Relaxed structures from a DFT study of an adlayer of CH on Si-terminated IrSi(011) (axes b < a < c)

They can include metastable forms and reference structures, such as a clean host or a free molecule. Learned potentials proposed many of the starting structures, and made any amorphous part.

A slab (CHIr48Si48), relaxed in rev-vdW-DF2 with the first 48 atoms held:
98
Lattice="13.176 0 0 -5.5698 11.9409 0 0 0 22.5" pbc="T T F"
Si 6.923 2.416 6
Si -0.296 2.818 6
Si 2.237 5.401 6
Si 8.194 5.803 6
Si -2.449 8.386 6
Si 3.507 8.788 6
Si 6.04 11.371 6
Si -1.179 11.774 6
Ir 0.398 0.6 6.788
Ir 4.62 2.107 6.788
Ir 8.888 3.585 6.788
Ir -0.066 5.092 6.788
Ir 4.201 6.571 6.788
Ir 8.423 8.078 6.788
Ir -0.485 9.556 6.788
Ir 3.737 11.063 6.788
Ir 6.696 0.194 7.05
Ir 10.963 1.672 7.05
Ir 2.009 3.179 7.05
Ir 6.277 4.657 7.05
Ir -2.677 6.164 7.05
Ir 1.59 7.643 7.05
Ir 5.812 9.15 7.05
Ir -3.096 10.628 7.05
Si 2.703 0.961 7.837
Si 8.66 1.364 7.837
Si 11.193 3.947 7.837
Si 3.973 4.349 7.837
Si 6.506 6.932 7.837
Si -0.713 7.334 7.837
Si 1.82 9.917 7.837
Si 7.777 10.319 7.837
Si 12.434 0.724 8.916
Si 5.215 1.126 8.916
Si 7.747 3.709 8.916
Si 0.528 4.111 8.916
Si 3.061 6.694 8.916
Si 9.018 7.096 8.916
Si -1.625 9.68 8.916
Si 4.331 10.082 8.916
Ir 10.131 0.415 9.704
Ir 1.222 1.894 9.704
Ir 5.444 3.401 9.704
Ir 9.712 4.879 9.704
Ir 0.758 6.386 9.704
Ir 5.025 7.864 9.704
Ir -3.929 9.371 9.704
Ir 0.339 10.849 9.704
Ir 7.524 1.499 9.906
Ir -1.378 2.978 9.916
Ir 2.836 4.497 9.927
Ir 7.115 5.964 9.92
Ir -1.849 7.476 9.911
Ir 2.425 8.944 9.914
Ir 6.644 10.46 9.922
Ir -2.255 11.938 9.928
Si 3.527 2.284 10.731
Si 9.5 2.651 10.742
Si -1.184 5.261 10.739
Si 4.844 5.616 10.737
Si 7.309 8.248 10.744
Si 0.128 8.62 10.749
Si 2.638 11.221 10.738
Si -4.551 11.609 10.748
Si 1.404 5.503 11.849
Si 0.103 2.151 11.887
Si 6.123 2.488 11.85
Si 8.585 5.12 11.876
Si 3.905 8.099 11.889
Si -3.245 8.468 11.884
Si -0.777 11.069 11.879
Si 5.258 11.447 11.887
Ir 6.845 0.278 12.564
Ir 10.972 1.853 12.589
Ir 2.147 3.279 12.592
Ir 6.269 4.797 12.593
Ir -2.54 6.257 12.584
Ir 1.593 7.826 12.6
Ir 5.947 9.225 12.605
Ir -3.087 10.798 12.605
Ir 4.205 1.335 12.761
Ir 8.363 2.877 12.804
Ir -0.507 4.342 12.806
Ir 3.643 5.831 12.768
Ir 7.982 7.306 12.789
Ir -1.008 8.851 12.813
Ir 3.312 10.299 12.805
Ir 7.494 11.847 12.803
Si 9.096 0.641 13.406
Si 1.883 1.057 13.41
Si 10.336 4.043 13.42
Si -0.286 6.615 13.427
Si 5.637 6.984 13.431
Si 8.203 9.586 13.412
Si 0.977 10.013 13.425
Si 4.655 3.474 13.746
C 3.074 4.282 14.15
H 2.56 4.632 15.051

A slab (C4H4Ir48Si48), relaxed in rev-vdW-DF2 with the first 48 atoms held:
104
Lattice="13.176 0 0 -5.5698 11.9409 0 0 0 22.5" pbc="T T F"
Si 6.923 2.416 6
Si -0.296 2.818 6
Si 2.237 5.401 6
Si 8.194 5.803 6
Si -2.449 8.386 6
Si 3.507 8.788 6
Si 6.04 11.371 6
Si -1.179 11.774 6
Ir 0.398 0.6 6.788
Ir 4.62 2.107 6.788
Ir 8.888 3.585 6.788
Ir -0.066 5.092 6.788
Ir 4.201 6.571 6.788
Ir 8.423 8.078 6.788
Ir -0.485 9.556 6.788
Ir 3.737 11.063 6.788
Ir 6.696 0.194 7.05
Ir 10.963 1.672 7.05
Ir 2.009 3.179 7.05
Ir 6.277 4.657 7.05
Ir -2.677 6.164 7.05
Ir 1.59 7.643 7.05
Ir 5.812 9.15 7.05
Ir -3.096 10.628 7.05
Si 2.703 0.961 7.837
Si 8.66 1.364 7.837
Si 11.193 3.947 7.837
Si 3.973 4.349 7.837
Si 6.506 6.932 7.837
Si -0.713 7.334 7.837
Si 1.82 9.917 7.837
Si 7.777 10.319 7.837
Si 12.434 0.724 8.916
Si 5.215 1.126 8.916
Si 7.747 3.709 8.916
Si 0.528 4.111 8.916
Si 3.061 6.694 8.916
Si 9.018 7.096 8.916
Si -1.625 9.68 8.916
Si 4.331 10.082 8.916
Ir 10.131 0.415 9.704
Ir 1.222 1.894 9.704
Ir 5.444 3.401 9.704
Ir 9.712 4.879 9.704
Ir 0.758 6.386 9.704
Ir 5.025 7.864 9.704
Ir -3.929 9.371 9.704
Ir 0.339 10.849 9.704
Ir 2.839 4.47 9.915
Ir 7.107 5.96 9.914
Ir 2.428 8.95 9.931
Ir 6.644 10.46 9.92
Ir -2.277 11.929 9.911
Ir 7.531 1.51 9.954
Ir -1.359 2.988 9.954
Ir -1.841 7.505 9.973
Si 9.523 2.667 10.718
Si -1.194 5.29 10.735
Si 4.809 5.629 10.727
Si 7.293 8.241 10.729
Si 2.626 11.226 10.747
Si 3.535 2.229 10.787
Si 0.184 8.607 10.759
Si -4.561 11.595 10.751
Si 1.429 5.428 11.848
Si 3.894 8.059 11.848
Si -3.36 8.444 11.83
Si -0.845 11.019 11.758
Si 0.138 2.064 11.854
Si 6.068 2.473 11.871
Si 8.573 5.118 11.853
Si 5.226 11.443 11.894
Ir 6.724 0.273 12.563
Ir 10.966 1.817 12.615
Ir 2.214 3.195 12.564
Ir 6.26 4.805 12.572
Ir -2.575 6.22 12.64
Ir 1.563 7.806 12.618
Ir 5.909 9.23 12.576
Ir -3.123 10.766 12.592
Ir 8.334 2.863 12.716
Ir -0.505 4.253 12.732
Ir -1.151 8.742 12.71
Ir 3.657 5.816 12.785
Ir 7.934 7.299 12.803
Ir 3.224 10.223 12.8
Ir 7.47 11.8 12.819
Ir 4.226 1.271 13.144
Si 9.016 0.605 13.364
Si 5.607 7.007 13.423
Si 1.856 1.004 13.451
Si 4.41 3.611 13.493
Si 8.166 9.565 13.454
Si 10.106 4.133 13.689
Si -0.09 6.429 13.681
Si 0.187 10.254 13.959
C 1.776 9.325 14.059
C 11.51 3.097 14.168
C -1.63 7.223 14.207
C 5.499 0.116 14.33
H 2.3 9.068 14.995
H -1.123 2.777 15.061
H -2.137 7.54 15.121
H 5.874 0.602 15.239

A slab (C4H4Ir48Si48), relaxed in rev-vdW-DF2 with the first 48 atoms held:
104
Lattice="13.176 0 0 -5.5698 11.9409 0 0 0 22.5" pbc="T T F"
Si 6.923 2.416 6
Si -0.296 2.818 6
Si 2.237 5.401 6
Si 8.194 5.803 6
Si -2.449 8.386 6
Si 3.507 8.788 6
Si 6.04 11.371 6
Si -1.179 11.774 6
Ir 0.398 0.6 6.788
Ir 4.62 2.107 6.788
Ir 8.888 3.585 6.788
Ir -0.066 5.092 6.788
Ir 4.201 6.571 6.788
Ir 8.423 8.078 6.788
Ir -0.485 9.556 6.788
Ir 3.737 11.063 6.788
Ir 6.696 0.194 7.05
Ir 10.963 1.672 7.05
Ir 2.009 3.179 7.05
Ir 6.277 4.657 7.05
Ir -2.677 6.164 7.05
Ir 1.59 7.643 7.05
Ir 5.812 9.15 7.05
Ir -3.096 10.628 7.05
Si 2.703 0.961 7.837
Si 8.66 1.364 7.837
Si 11.193 3.947 7.837
Si 3.973 4.349 7.837
Si 6.506 6.932 7.837
Si -0.713 7.334 7.837
Si 1.82 9.917 7.837
Si 7.777 10.319 7.837
Si 12.434 0.724 8.916
Si 5.215 1.126 8.916
Si 7.747 3.709 8.916
Si 0.528 4.111 8.916
Si 3.061 6.694 8.916
Si 9.018 7.096 8.916
Si -1.625 9.68 8.916
Si 4.331 10.082 8.916
Ir 10.131 0.415 9.704
Ir 1.222 1.894 9.704
Ir 5.444 3.401 9.704
Ir 9.712 4.879 9.704
Ir 0.758 6.386 9.704
Ir 5.025 7.864 9.704
Ir -3.929 9.371 9.704
Ir 0.339 10.849 9.704
Ir 7.526 1.509 9.948
Ir -1.367 2.975 9.939
Ir 2.838 4.474 9.929
Ir 7.109 5.958 9.924
Ir -1.84 7.488 9.94
Ir 2.422 8.946 9.936
Ir 6.64 10.465 9.938
Ir -2.269 11.929 9.911
Si 9.514 2.663 10.719
Si -1.196 5.27 10.716
Si 4.811 5.63 10.727
Si 7.315 8.245 10.714
Si 2.615 11.228 10.733
Si -4.534 11.585 10.724
Si 3.524 2.232 10.782
Si 0.152 8.618 10.752
Si 8.557 5.049 11.843
Si -3.342 8.384 11.829
Si -0.853 11.012 11.76
Si 0.113 2.021 11.86
Si 6.05 2.458 11.867
Si 1.408 5.418 11.893
Si 3.874 8.049 11.857
Si 5.173 11.431 11.856
Ir 6.71 0.272 12.561
Ir 10.936 1.793 12.592
Ir 2.181 3.15 12.564
Ir 6.239 4.774 12.579
Ir -2.59 6.162 12.557
Ir 1.545 7.805 12.625
Ir 5.894 9.195 12.574
Ir -3.147 10.688 12.558
Ir 8.312 2.835 12.723
Ir -0.531 4.215 12.732
Ir 7.94 7.25 12.742
Ir -1.12 8.768 12.72
Ir 3.647 5.806 12.771
Ir 3.207 10.233 12.785
Ir 7.433 11.723 12.758
Ir 4.196 1.242 13.124
Si 9.003 0.589 13.379
Si -0.352 6.534 13.406
Si 5.621 6.978 13.419
Si 1.814 0.923 13.457
Si 4.374 3.578 13.479
Si 10.066 4.14 13.727
Si 8.397 9.389 13.753
Si 0.216 10.252 13.967
C 11.472 3.055 14.138
C 1.799 9.311 14.067
C 6.809 10.196 14.152
C 5.491 0.114 14.325
H -1.16 2.735 15.032
H 2.323 9.025 14.995
H 6.276 10.521 15.051
H 5.854 0.612 15.232

A slab (C4H4Ir48Si48), relaxed in rev-vdW-DF2 with the first 48 atoms held:
104
Lattice="13.176 0 0 -5.5698 11.9409 0 0 0 22.5" pbc="T T F"
Si 6.923 2.416 6
Si -0.296 2.818 6
Si 2.237 5.401 6
Si 8.194 5.803 6
Si -2.449 8.386 6
Si 3.507 8.788 6
Si 6.04 11.371 6
Si -1.179 11.774 6
Ir 0.398 0.6 6.788
Ir 4.62 2.107 6.788
Ir 8.888 3.585 6.788
Ir -0.066 5.092 6.788
Ir 4.201 6.571 6.788
Ir 8.423 8.078 6.788
Ir -0.485 9.556 6.788
Ir 3.737 11.063 6.788
Ir 6.696 0.194 7.05
Ir 10.963 1.672 7.05
Ir 2.009 3.179 7.05
Ir 6.277 4.657 7.05
Ir -2.677 6.164 7.05
Ir 1.59 7.643 7.05
Ir 5.812 9.15 7.05
Ir -3.096 10.628 7.05
Si 2.703 0.961 7.837
Si 8.66 1.364 7.837
Si 11.193 3.947 7.837
Si 3.973 4.349 7.837
Si 6.506 6.932 7.837
Si -0.713 7.334 7.837
Si 1.82 9.917 7.837
Si 7.777 10.319 7.837
Si 12.434 0.724 8.916
Si 5.215 1.126 8.916
Si 7.747 3.709 8.916
Si 0.528 4.111 8.916
Si 3.061 6.694 8.916
Si 9.018 7.096 8.916
Si -1.625 9.68 8.916
Si 4.331 10.082 8.916
Ir 10.131 0.415 9.704
Ir 1.222 1.894 9.704
Ir 5.444 3.401 9.704
Ir 9.712 4.879 9.704
Ir 0.758 6.386 9.704
Ir 5.025 7.864 9.704
Ir -3.929 9.371 9.704
Ir 0.339 10.849 9.704
Ir 7.517 1.499 9.931
Ir -1.377 2.967 9.928
Ir 2.831 4.485 9.931
Ir 7.113 5.952 9.928
Ir -1.856 7.47 9.931
Ir 2.426 8.937 9.928
Ir 6.634 10.455 9.931
Ir -2.26 11.922 9.928
Si 3.505 2.268 10.711
Si 9.522 2.63 10.714
Si -1.182 5.253 10.711
Si 4.835 5.615 10.715
Si 7.308 8.238 10.712
Si 0.149 8.6 10.714
Si 2.621 11.223 10.711
Si -4.537 11.585 10.714
Si 6.018 2.412 11.818
Si 1.332 5.397 11.818
Si -3.355 8.383 11.818
Si 5.135 11.368 11.818
Si 0.046 2.015 11.875
Si 8.536 5 11.875
Si 3.849 7.985 11.876
Si -0.837 10.97 11.875
Ir 6.755 0.185 12.57
Ir 10.888 1.724 12.566
Ir 2.069 3.17 12.569
Ir 6.201 4.71 12.566
Ir -2.618 6.155 12.57
Ir 1.515 7.695 12.566
Ir 5.871 9.14 12.57
Ir -3.172 10.68 12.566
Ir 4.116 1.249 12.725
Ir 8.27 2.742 12.729
Ir -0.57 4.234 12.725
Ir 3.584 5.727 12.729
Ir 7.919 7.219 12.726
Ir -1.103 8.713 12.729
Ir 3.233 10.205 12.725
Ir 7.387 11.699 12.728
Si 1.783 0.917 13.427
Si 10.272 3.902 13.428
Si 5.586 6.887 13.428
Si 0.899 9.873 13.428
Si 9.266 0.394 13.73
Si 4.579 3.379 13.73
Si -0.107 6.364 13.73
Si 8.382 9.35 13.73
C 7.681 1.203 14.123
C 2.994 4.188 14.124
C -1.692 7.174 14.123
C 6.797 10.159 14.122
H 7.168 1.554 15.023
H 2.482 4.539 15.025
H -2.205 7.525 15.023
H 6.284 10.513 15.021

A slab (C4H4Ir48Si48), relaxed in rev-vdW-DF2 with the first 48 atoms held:
104
Lattice="13.176 0 0 -5.5698 11.9409 0 0 0 22.5" pbc="T T F"
Si 6.923 2.416 6
Si -0.296 2.818 6
Si 2.237 5.401 6
Si 8.194 5.803 6
Si -2.449 8.386 6
Si 3.507 8.788 6
Si 6.04 11.371 6
Si -1.179 11.774 6
Ir 0.398 0.6 6.788
Ir 4.62 2.107 6.788
Ir 8.888 3.585 6.788
Ir -0.066 5.092 6.788
Ir 4.201 6.571 6.788
Ir 8.423 8.078 6.788
Ir -0.485 9.556 6.788
Ir 3.737 11.063 6.788
Ir 6.696 0.194 7.05
Ir 10.963 1.672 7.05
Ir 2.009 3.179 7.05
Ir 6.277 4.657 7.05
Ir -2.677 6.164 7.05
Ir 1.59 7.643 7.05
Ir 5.812 9.15 7.05
Ir -3.096 10.628 7.05
Si 2.703 0.961 7.837
Si 8.66 1.364 7.837
Si 11.193 3.947 7.837
Si 3.973 4.349 7.837
Si 6.506 6.932 7.837
Si -0.713 7.334 7.837
Si 1.82 9.917 7.837
Si 7.777 10.319 7.837
Si 12.434 0.724 8.916
Si 5.215 1.126 8.916
Si 7.747 3.709 8.916
Si 0.528 4.111 8.916
Si 3.061 6.694 8.916
Si 9.018 7.096 8.916
Si -1.625 9.68 8.916
Si 4.331 10.082 8.916
Ir 10.131 0.415 9.704
Ir 1.222 1.894 9.704
Ir 5.444 3.401 9.704
Ir 9.712 4.879 9.704
Ir 0.758 6.386 9.704
Ir 5.025 7.864 9.704
Ir -3.929 9.371 9.704
Ir 0.339 10.849 9.704
Ir 7.519 1.496 9.928
Ir -1.374 2.968 9.931
Ir 2.83 4.492 9.937
Ir 7.112 5.945 9.931
Ir -1.86 7.468 9.932
Ir 2.421 8.935 9.927
Ir 6.637 10.453 9.917
Ir -2.262 11.925 9.932
Si 3.507 2.275 10.706
Si 9.528 2.621 10.718
Si -1.183 5.255 10.717
Si 4.837 5.625 10.718
Si 7.286 8.239 10.705
Si 0.14 8.601 10.717
Si 2.631 11.222 10.71
Si -4.56 11.598 10.717
Si 6.051 2.423 11.815
Si 8.575 4.986 11.845
Si 1.321 5.398 11.816
Si 3.827 7.968 11.829
Si -3.365 8.366 11.849
Si 5.178 11.348 11.837
Si 0.06 2.038 11.878
Si -0.836 10.968 11.882
Ir 5.857 9.106 12.521
Ir 6.769 0.18 12.565
Ir 10.909 1.711 12.57
Ir 2.092 3.193 12.585
Ir 6.223 4.726 12.603
Ir -2.605 6.154 12.586
Ir 1.512 7.693 12.563
Ir -3.17 10.685 12.556
Ir 4.138 1.256 12.713
Ir 8.301 2.742 12.743
Ir -0.563 4.236 12.736
Ir 3.585 5.736 12.713
Ir 7.876 7.162 12.742
Ir -1.103 8.714 12.737
Ir 3.245 10.19 12.714
Ir 7.428 11.73 12.749
Si 1.813 0.944 13.402
Si 10.284 3.9 13.437
Si 8.105 9.451 13.41
Si 0.906 9.874 13.418
Si 9.292 0.371 13.734
Si 4.55 3.393 13.685
Si -0.11 6.372 13.74
Si 5.334 7.079 13.715
C 7.706 1.188 14.119
C -1.695 7.176 14.14
C 3.009 4.218 14.155
C 6.722 5.995 14.168
H 7.192 1.519 15.026
H 2.491 4.575 15.047
H -2.222 7.531 15.031
H 7.237 5.67 15.075

A slab (C8H8Ir48Si48), relaxed in rev-vdW-DF2 with the first 48 atoms held:
112
Lattice="13.176 0 0 -5.5698 11.9409 0 0 0 22.5" pbc="T T F"
Si 6.923 2.416 6
Si -0.296 2.818 6
Si 2.237 5.401 6
Si 8.194 5.803 6
Si -2.449 8.386 6
Si 3.507 8.788 6
Si 6.04 11.371 6
Si -1.179 11.774 6
Ir 0.398 0.6 6.788
Ir 4.62 2.107 6.788
Ir 8.888 3.585 6.788
Ir -0.066 5.092 6.788
Ir 4.201 6.571 6.788
Ir 8.423 8.078 6.788
Ir -0.485 9.556 6.788
Ir 3.737 11.063 6.788
Ir 6.696 0.194 7.05
Ir 10.963 1.672 7.05
Ir 2.009 3.179 7.05
Ir 6.277 4.657 7.05
Ir -2.677 6.164 7.05
Ir 1.59 7.643 7.05
Ir 5.812 9.15 7.05
Ir -3.096 10.628 7.05
Si 2.703 0.961 7.837
Si 8.66 1.364 7.837
Si 11.193 3.947 7.837
Si 3.973 4.349 7.837
Si 6.506 6.932 7.837
Si -0.713 7.334 7.837
Si 1.82 9.917 7.837
Si 7.777 10.319 7.837
Si 12.434 0.724 8.916
Si 5.215 1.126 8.916
Si 7.747 3.709 8.916
Si 0.528 4.111 8.916
Si 3.061 6.694 8.916
Si 9.018 7.096 8.916
Si -1.625 9.68 8.916
Si 4.331 10.082 8.916
Ir 10.131 0.415 9.704
Ir 1.222 1.894 9.704
Ir 5.444 3.401 9.704
Ir 9.712 4.879 9.704
Ir 0.758 6.386 9.704
Ir 5.025 7.864 9.704
Ir -3.929 9.371 9.704
Ir 0.339 10.849 9.704
Ir 7.51 1.494 9.921
Ir 2.824 4.468 9.918
Ir 7.119 5.95 9.944
Ir 2.422 8.91 9.914
Ir 6.613 10.464 9.941
Ir -2.272 11.904 9.929
Ir 11.789 2.953 9.955
Ir -1.853 7.485 9.963
Si 3.492 2.259 10.686
Si -1.213 5.276 10.7
Si 4.83 5.603 10.683
Si 7.269 8.268 10.711
Si 0.143 8.607 10.721
Si 2.628 11.229 10.654
Si -4.555 11.581 10.706
Si 9.498 2.622 10.757
Si -0.002 1.901 11.78
Si 8.575 4.971 11.823
Si 1.33 5.26 11.796
Si 3.876 7.873 11.793
Si -3.408 8.332 11.802
Si -0.888 10.819 11.806
Si 6.039 2.341 11.853
Si 4.961 11.379 11.937
Ir 6.636 0.094 12.341
Ir 2.019 3.039 12.502
Ir 1.499 7.555 12.477
Ir 6.239 4.634 12.566
Ir -2.601 6.153 12.626
Ir 5.829 9.099 12.614
Ir 3.095 10.01 12.612
Ir -3.222 10.634 12.58
Ir 4.036 1.112 12.689
Ir 10.864 1.732 12.652
Ir -0.612 4.12 12.664
Ir 3.62 5.665 12.676
Ir 7.859 7.14 12.693
Ir -1.118 8.637 12.748
Ir 7.298 11.619 12.68
Ir 8.332 2.755 12.818
Si 4.279 3.404 13.388
Si -0.142 6.246 13.646
Si 1.439 1.03 13.697
Si 10.08 4.126 13.736
Si 5.355 6.978 13.687
Si 8.279 9.293 13.672
Si 0.538 9.887 13.975
Si 2.753 11.82 14.042
C 9.38 1.385 14.088
C 6.765 5.922 14.133
C 1.97 8.771 14.061
C -2.711 11.926 14.128
C 11.5 3.079 14.173
C -1.61 7.13 14.226
C 6.759 10.122 14.185
C 0.965 11.613 14.525
H 2.574 8.43 14.908
H 7.286 5.605 15.039
H -2.203 11.619 15.047
H 5.893 0.351 15.092
H 9.609 1.817 15.072
H -1.173 2.718 15.074
H 6.239 10.447 15.088
H -2.088 7.365 15.179

A slab (C8H8Ir48Si48), relaxed in rev-vdW-DF2 with the first 48 atoms held:
112
Lattice="13.176 0 0 -5.5698 11.9409 0 0 0 22.5" pbc="T T F"
Si 6.923 2.416 6
Si -0.296 2.818 6
Si 2.237 5.401 6
Si 8.194 5.803 6
Si -2.449 8.386 6
Si 3.507 8.788 6
Si 6.04 11.371 6
Si -1.179 11.774 6
Ir 0.398 0.6 6.788
Ir 4.62 2.107 6.788
Ir 8.888 3.585 6.788
Ir -0.066 5.092 6.788
Ir 4.201 6.571 6.788
Ir 8.423 8.078 6.788
Ir -0.485 9.556 6.788
Ir 3.737 11.063 6.788
Ir 6.696 0.194 7.05
Ir 10.963 1.672 7.05
Ir 2.009 3.179 7.05
Ir 6.277 4.657 7.05
Ir -2.677 6.164 7.05
Ir 1.59 7.643 7.05
Ir 5.812 9.15 7.05
Ir -3.096 10.628 7.05
Si 2.703 0.961 7.837
Si 8.66 1.364 7.837
Si 11.193 3.947 7.837
Si 3.973 4.349 7.837
Si 6.506 6.932 7.837
Si -0.713 7.334 7.837
Si 1.82 9.917 7.837
Si 7.777 10.319 7.837
Si 12.434 0.724 8.916
Si 5.215 1.126 8.916
Si 7.747 3.709 8.916
Si 0.528 4.111 8.916
Si 3.061 6.694 8.916
Si 9.018 7.096 8.916
Si -1.625 9.68 8.916
Si 4.331 10.082 8.916
Ir 10.131 0.415 9.704
Ir 1.222 1.894 9.704
Ir 5.444 3.401 9.704
Ir 9.712 4.879 9.704
Ir 0.758 6.386 9.704
Ir 5.025 7.864 9.704
Ir -3.929 9.371 9.704
Ir 0.339 10.849 9.704
Ir 7.505 1.504 9.925
Ir -1.373 2.947 9.946
Ir 2.845 4.521 9.932
Ir 7.105 5.926 9.942
Ir -1.867 7.473 9.925
Ir 2.431 8.93 9.948
Ir 6.639 10.474 9.944
Ir -2.272 11.883 9.948
Si 3.505 2.279 10.582
Si 9.515 2.631 10.721
Si -1.219 5.262 10.697
Si 7.298 8.247 10.668
Si 0.145 8.596 10.712
Si 2.581 11.242 10.706
Si 4.87 5.574 10.758
Si -4.48 11.506 10.842
Si 5.933 2.396 11.843
Si 8.431 4.898 11.824
Si 1.282 5.317 11.8
Si 3.865 7.882 11.848
Si -3.392 8.43 11.831
Si -0.927 10.838 11.823
Si 5.073 11.311 11.8
Si 0.053 1.801 11.893
Ir 2.009 3.078 12.29
Ir 4.018 1.067 12.521
Ir -2.681 6.071 12.541
Ir 5.839 9.093 12.516
Ir 6.687 0.101 12.551
Ir 10.852 1.671 12.607
Ir 7.906 7.121 12.639
Ir 1.495 7.622 12.592
Ir 8.198 2.672 12.697
Ir -0.634 4.08 12.654
Ir 3.53 5.632 12.697
Ir -1.145 8.627 12.7
Ir 3.162 10.088 12.679
Ir 6.082 4.672 12.789
Ir 7.336 11.535 12.761
Ir -3.246 10.631 12.874
Si 4.176 3.359 13.505
Si 5.749 7.044 13.589
Si 9.148 0.309 13.669
Si 9.97 4.001 13.65
Si -0.205 6.244 13.657
Si 0.628 9.954 13.668
Si 8.292 9.157 13.804
Si 2.183 1.52 14.034
C 7.604 1.13 14.135
C 11.375 2.984 14.147
C -1.742 7.079 14.126
C 2.026 8.918 14.154
C 6.707 10.006 14.165
C -4.375 11.922 14.205
C 4.865 5.691 14.322
C 3.898 1.924 14.632
H 7.076 1.419 15.047
H -2.255 7.364 15.046
H 11.897 2.686 15.059
H 2.545 8.597 15.06
H 6.165 10.33 15.058
H -4.564 11.508 15.205
H 4.67 5.287 15.316
H 4.561 1.476 15.376

A slab (C8H8Ir48Si48), relaxed in rev-vdW-DF2 with the first 48 atoms held:
112
Lattice="13.176 0 0 -5.5698 11.9409 0 0 0 22.5" pbc="T T F"
Si 6.923 2.416 6
Si -0.296 2.818 6
Si 2.237 5.401 6
Si 8.194 5.803 6
Si -2.449 8.386 6
Si 3.507 8.788 6
Si 6.04 11.371 6
Si -1.179 11.774 6
Ir 0.398 0.6 6.788
Ir 4.62 2.107 6.788
Ir 8.888 3.585 6.788
Ir -0.066 5.092 6.788
Ir 4.201 6.571 6.788
Ir 8.423 8.078 6.788
Ir -0.485 9.556 6.788
Ir 3.737 11.063 6.788
Ir 6.696 0.194 7.05
Ir 10.963 1.672 7.05
Ir 2.009 3.179 7.05
Ir 6.277 4.657 7.05
Ir -2.677 6.164 7.05
Ir 1.59 7.643 7.05
Ir 5.812 9.15 7.05
Ir -3.096 10.628 7.05
Si 2.703 0.961 7.837
Si 8.66 1.364 7.837
Si 11.193 3.947 7.837
Si 3.973 4.349 7.837
Si 6.506 6.932 7.837
Si -0.713 7.334 7.837
Si 1.82 9.917 7.837
Si 7.777 10.319 7.837
Si 12.434 0.724 8.916
Si 5.215 1.126 8.916
Si 7.747 3.709 8.916
Si 0.528 4.111 8.916
Si 3.061 6.694 8.916
Si 9.018 7.096 8.916
Si -1.625 9.68 8.916
Si 4.331 10.082 8.916
Ir 10.131 0.415 9.704
Ir 1.222 1.894 9.704
Ir 5.444 3.401 9.704
Ir 9.712 4.879 9.704
Ir 0.758 6.386 9.704
Ir 5.025 7.864 9.704
Ir -3.929 9.371 9.704
Ir 0.339 10.849 9.704
Ir 7.511 1.485 9.916
Ir 2.819 4.472 9.935
Ir 7.116 5.944 9.931
Ir 2.417 8.904 9.911
Ir 6.62 10.459 9.923
Ir -2.27 11.908 9.941
Ir 11.793 2.956 9.953
Ir -1.857 7.487 9.966
Si 3.482 2.278 10.708
Si 9.503 2.619 10.745
Si -1.221 5.279 10.705
Si 4.847 5.591 10.691
Si 7.276 8.251 10.689
Si 0.134 8.612 10.719
Si 2.642 11.221 10.66
Si -4.575 11.595 10.705
Si 0.051 1.976 11.797
Si 6.048 2.315 11.805
Si 8.583 4.984 11.827
Si 1.288 5.281 11.77
Si 3.834 7.801 11.778
Si -3.424 8.35 11.844
Si -0.897 10.818 11.805
Si 5.012 11.339 11.965
Ir 6.648 0.072 12.338
Ir 1.476 7.569 12.472
Ir 5.796 9.042 12.499
Ir 10.882 1.709 12.632
Ir 2.062 3.109 12.625
Ir 6.234 4.606 12.559
Ir -2.612 6.168 12.645
Ir 3.116 9.974 12.599
Ir -3.222 10.654 12.588
Ir 4.061 1.126 12.659
Ir -0.622 4.154 12.685
Ir 3.584 5.597 12.682
Ir 7.832 7.131 12.718
Ir -1.138 8.644 12.75
Ir 7.348 11.704 12.693
Ir 8.348 2.75 12.801
Si 8.021 9.43 13.404
Si 1.497 1.04 13.697
Si 4.543 3.26 13.656
Si 10.093 4.117 13.736
Si -0.165 6.275 13.659
Si 5.318 6.976 13.697
C 1.946 8.783 14.047
Si 0.518 9.907 13.972
Si 2.778 11.793 14.022
C 9.4 1.366 14.056
C 6.728 5.9 14.127
C -2.662 11.937 14.135
C 11.511 3.054 14.168
C 3.043 4.111 14.19
C -1.631 7.155 14.246
C 0.994 11.617 14.527
H 2.547 8.44 14.897
H 9.628 1.794 15.043
H 7.23 5.58 15.044
H -2.138 11.617 15.039
H 5.94 0.372 15.093
H -1.183 2.682 15.075
H 2.557 4.439 15.111
H -2.12 7.41 15.188
